Relaxed structures: Ni(111) on Y2SiO5(001) (X2 oxyorthosilicate structure)

The metal film is strained to fit the substrate, and the learned potential PET-MAD placed it. DFT then relaxed the substrate's upper half and the film's two nearest planes, with the rest of the film rigid.

The substrate's slab alone (40 O, 8 Si and 16 Y atoms), relaxed in r2SCAN+rVV10:
64
Lattice="-2.8204 6.0694 0 -13.0612 -6.0694 0 0 0 26.4817" pbc="T T F"
O -8.947 -0.247 5.5
O -1.006 -0.247 5.5
Y -14.642 -1.059 5.669
Y -6.701 -1.059 5.669
O -13.717 -2.97 5.752
O -8.597 3.099 5.752
O -11.09 -5.138 6.25
O -5.97 0.931 6.25
O -10.925 -1.92 6.462
Y -9.966 1.644 6.514
Y -2.025 1.644 6.514
O -5.805 4.149 6.462
Si -9.483 -1.318 6.63
Si -4.363 4.751 6.63
O -8.233 -2.395 6.711
O -3.113 3.675 6.711
Y -12.323 -3.008 7.683
Si -13.267 0.547 7.696
Si -5.326 0.547 7.696
Y -7.203 3.062 7.683
O -13.658 -1.07 7.769
O -5.717 -1.07 7.769
O -11.691 0.838 7.825
O -3.75 0.838 7.825
O -9.261 -0.473 8.027
O -1.32 -0.473 8.027
O -9.256 2.332 8.432
O -1.315 2.332 8.432
O -11.341 -4.798 8.832
O -6.22 1.272 8.832
Y -7.558 -1.705 9.018
Y -2.437 4.365 9.018
Y -10.282 0.82 9.632
Y -2.341 0.82 9.632
O -11.735 -2.318 9.757
O -6.615 3.751 9.757
O -8.624 -3.265 10.244
O -3.503 2.805 10.244
O -8.608 -0.451 10.629
O -3.487 5.618 10.629
O -14.128 -1.785 10.864
O -6.187 -1.785 10.864
Si -12.539 -1.532 10.92
Si -4.598 -1.532 10.92
O -12.133 0.084 10.855
O -4.192 0.084 10.855
Y -10.678 -4.023 10.982
Y -5.558 2.046 10.982
Si -8.376 0.364 12.038
Si -0.435 0.364 12.038
O -9.621 1.449 11.966
O -1.68 1.449 11.966
O -12.049 -5.124 12.223
Y -7.911 -2.611 12.167
O -6.929 0.946 12.223
Y -2.791 3.458 12.167
O -11.82 -1.95 12.324
O -6.699 4.119 12.324
O -9.266 -4.092 12.905
O -4.146 1.977 12.905
Y -11.157 0.069 12.951
Y -3.216 0.069 12.951
O -8.923 -0.717 13.157
O -3.802 5.353 13.157

The strained film alone (68 Ni atoms), relaxed in r2SCAN+rVV10:
68
Lattice="-2.8204 6.0694 0 -13.0612 -6.0694 0 0 0 26.4817" pbc="T T F"
Ni -12.699 -4.531 15.488
Ni -10.229 -3.817 15.488
Ni -7.758 -3.103 15.488
Ni -14.463 -2.746 15.488
Ni -5.287 -2.389 15.488
Ni -11.992 -2.032 15.488
Ni -9.521 -1.318 15.488
Ni -7.051 -0.604 15.488
Ni -13.756 -0.247 15.488
Ni -4.58 0.11 15.488
Ni -11.285 0.467 15.488
Ni -2.109 0.824 15.488
Ni -8.814 1.181 15.488
Ni -6.344 1.895 15.488
Ni -3.873 2.609 15.488
Ni -5.636 4.395 15.488
Ni -3.166 5.109 15.488
Ni -11.261 -4.876 17.416
Ni -13.025 -3.091 17.416
Ni -10.554 -2.377 17.416
Ni -8.083 -1.663 17.416
Ni -14.788 -1.306 17.416
Ni -5.612 -0.949 17.416
Ni -12.318 -0.592 17.416
Ni -3.141 -0.235 17.416
Ni -9.847 0.122 17.416
Ni -0.671 0.479 17.416
Ni -7.376 0.836 17.416
Ni -4.905 1.55 17.416
Ni -11.611 1.907 17.416
Ni -2.434 2.264 17.416
Ni -9.14 2.621 17.416
Ni -6.669 3.336 17.416
Ni -4.198 4.05 17.416
Ni -11.586 -3.439 19.355
Ni -9.116 -2.725 19.355
Ni -6.645 -2.01 19.355
Ni -13.35 -1.653 19.355
Ni -4.174 -1.296 19.355
Ni -10.879 -0.939 19.355
Ni -1.703 -0.582 19.355
Ni -8.409 -0.225 19.355
Ni -15.114 0.132 19.355
Ni -5.938 0.489 19.355
Ni -12.643 0.846 19.355
Ni -3.467 1.203 19.355
Ni -10.172 1.56 19.355
Ni -0.996 1.917 19.355
Ni -7.702 2.274 19.355
Ni -5.231 2.988 19.355
Ni -2.76 3.702 19.355
Ni -12.646 -4.51 21.357
Ni -10.175 -3.796 21.357
Ni -7.704 -3.082 21.357
Ni -14.41 -2.725 21.357
Ni -5.233 -2.367 21.357
Ni -11.939 -2.01 21.357
Ni -9.468 -1.296 21.357
Ni -6.997 -0.582 21.357
Ni -13.703 -0.225 21.357
Ni -4.526 0.132 21.357
Ni -11.232 0.489 21.357
Ni -2.055 0.846 21.357
Ni -8.761 1.203 21.357
Ni -6.29 1.917 21.357
Ni -3.819 2.631 21.357
Ni -5.583 4.416 21.357
Ni -3.112 5.13 21.357
